Relaxed structures from a DFT study of Cr on In's site in In2O3 (Ia-3)

They can include metastable forms and reference structures, such as a clean host or a free molecule. Learned potentials proposed many of the starting structures, and made any amorphous part.

A periodic cell (CrIn63O96, charge +1, net moment 2 μB), relaxed in HSE06:
160
Lattice="0 -10.157 -10.157 0 -10.157 10.157 -10.157 0 10.157" pbc="T T T"
In -2.155 -10.195 -7.646
O -0.963 -11.584 -6.46
O -1.409 -8.815 -6.112
In -2.545 -12.357 -5.083
In 0.001 -5.079 -5.079
O -1.42 -13.893 -4.11
O -3.65 -8.816 -4.121
O -4.114 -11.577 -3.732
O -1.349 -11.13 -3.678
O -0.969 -6.505 -3.744
In -0.001 -12.705 -2.885
In -2.197 -5.085 -2.55
In -2.195 -15.25 -2.543
In -2.887 -10.158 -2.545
In 0 -17.799 -2.158
In -5.086 -12.705 -2.199
O -3.731 -14.274 -1.42
O -6.486 -11.126 -1.421
O -1.347 -9.192 -1.424
O -4.112 -8.745 -1.351
O -0.957 -3.661 -1.355
O -0.971 -13.852 -1.348
O -1.414 -16.66 -0.959
O -3.691 -11.509 -0.969
O -1.417 -6.422 -0.974
In -2.545 -13.044 -0.001
In -7.642 -12.317 -0.031
In -5.087 -10.153 -0.004
In 0 -10.157 -0.001
In -2.539 -7.963 -0.004
In -5.078 -5.079 -0.001
In 0 -5.073 -0.009
In -2.522 -2.873 -0.022
Cr 0 -0.001 -0.002
O -1.311 -1.281 0.839
O -3.644 -16.59 0.974
O -1.423 -11.504 0.964
O -6.489 -8.805 0.961
O -3.653 -6.419 0.969
O -0.793 -19.052 1.254
O -4.122 -13.806 1.34
O -6.125 -11.568 1.343
O -8.94 -10.925 1.272
O -0.964 -8.731 1.344
O -4.096 -3.646 1.337
O -1.349 -14.267 1.414
O -3.736 -9.191 1.414
O -6.428 -6.05 1.424
O -1.343 -4.073 1.409
In 0 -12.695 2.195
In -5.07 -7.61 2.196
In -2.884 -15.231 2.542
In -2.194 -10.154 2.536
In -7.286 -10.124 2.519
In -2.88 -5.069 2.535
In -5.097 -12.69 2.878
In -10.128 -7.639 2.873
In -5.08 -2.542 2.885
O -1.334 -16.22 3.64
O -3.744 -11.127 3.648
O -3.722 -0.975 3.646
O -4.106 -16.653 3.733
O -6.424 -14.26 3.658
O -9.187 -13.801 3.712
O -0.97 -11.573 3.736
O -8.803 -9.203 3.664
O -6.047 -8.73 3.731
O -4.1 -6.498 3.735
O -1.341 -6.04 3.657
O -6.423 -4.102 3.664
O -3.664 -13.89 4.1
O -6.517 -11.489 4.091
O -1.414 -8.809 4.107
O -8.731 -6.43 4.109
O -3.658 -3.737 4.107
In -2.533 -17.436 5.061
In -5.077 -15.232 5.08
In -7.62 -13.038 5.076
In -2.549 -12.353 5.068
In -10.155 -10.161 5.076
In -5.078 -10.157 5.078
In -0.001 -10.153 5.08
In -7.607 -7.961 5.088
In -2.536 -7.276 5.079
In -5.079 -5.082 5.076
In 0.001 -5.079 5.078
In -7.623 -2.878 5.095
In -5.078 0 5.078
O -6.498 -16.578 6.049
O -1.425 -13.884 6.046
O -8.742 -11.506 6.049
O -3.639 -8.826 6.065
O -6.492 -6.425 6.056
O -6.056 -13.817 6.421
O -4.109 -11.584 6.424
O -9.186 -8.741 6.42
O -0.969 -6.514 6.443
O -6.05 -3.662 6.422
O -6.434 -19.34 6.51
O -3.733 -16.212 6.492
O -8.815 -14.274 6.498
O -1.353 -11.111 6.492
O -6.412 -9.187 6.508
O -3.732 -6.054 6.498
O -8.822 -4.094 6.515
In -5.076 -17.773 7.27
In -0.028 -12.676 7.283
In -5.059 -7.624 7.278
In -7.276 -15.245 7.62
In -7.962 -10.16 7.619
In -2.871 -10.191 7.636
In -7.272 -5.083 7.614
In -5.086 -12.705 7.96
In -10.156 -7.619 7.961
O -8.812 -16.241 8.747
O -3.728 -14.265 8.732
O -6.42 -11.123 8.742
O -8.806 -6.047 8.742
O -6.06 -16.668 8.818
O -9.192 -11.584 8.812
O -4.029 -8.746 8.813
O -6.034 -6.509 8.815
O -1.215 -9.391 8.884
O -9.364 -1.262 8.902
O -6.503 -13.896 9.187
O -3.667 -11.51 9.195
O -8.733 -8.811 9.192
O -6.512 -3.725 9.182
O -8.845 -19.033 9.315
In -7.634 -17.441 10.177
In -10.156 -15.242 10.164
In -7.617 -12.351 10.16
In -5.069 -10.161 10.16
In -2.513 -7.998 10.188
In -7.611 -7.271 10.157
In -5.078 -5.079 10.156
O -8.739 -13.893 11.13
O -6.465 -8.806 11.125
O -8.742 -3.656 11.114
O -9.199 -16.653 11.511
O -6.044 -11.57 11.507
O -9.185 -6.463 11.503
O -8.81 -11.123 11.58
O -3.671 -9.188 11.577
O -6.425 -6.041 11.575
In -10.155 -2.515 12.313
In -5.07 -7.61 12.355
In -7.959 -15.23 12.706
In -7.269 -10.156 12.7
In -7.961 -5.064 12.699
In -10.155 -7.609 13.04
O -8.807 -9.185 13.834
O -9.187 -13.809 13.9
O -6.042 -8.737 13.888
O -6.506 -11.498 14.277
O -8.736 -6.421 14.266
In -7.611 -7.957 15.238
O -8.747 -11.5 16.269
O -9.193 -8.731 16.615
In -8 -10.12 17.801
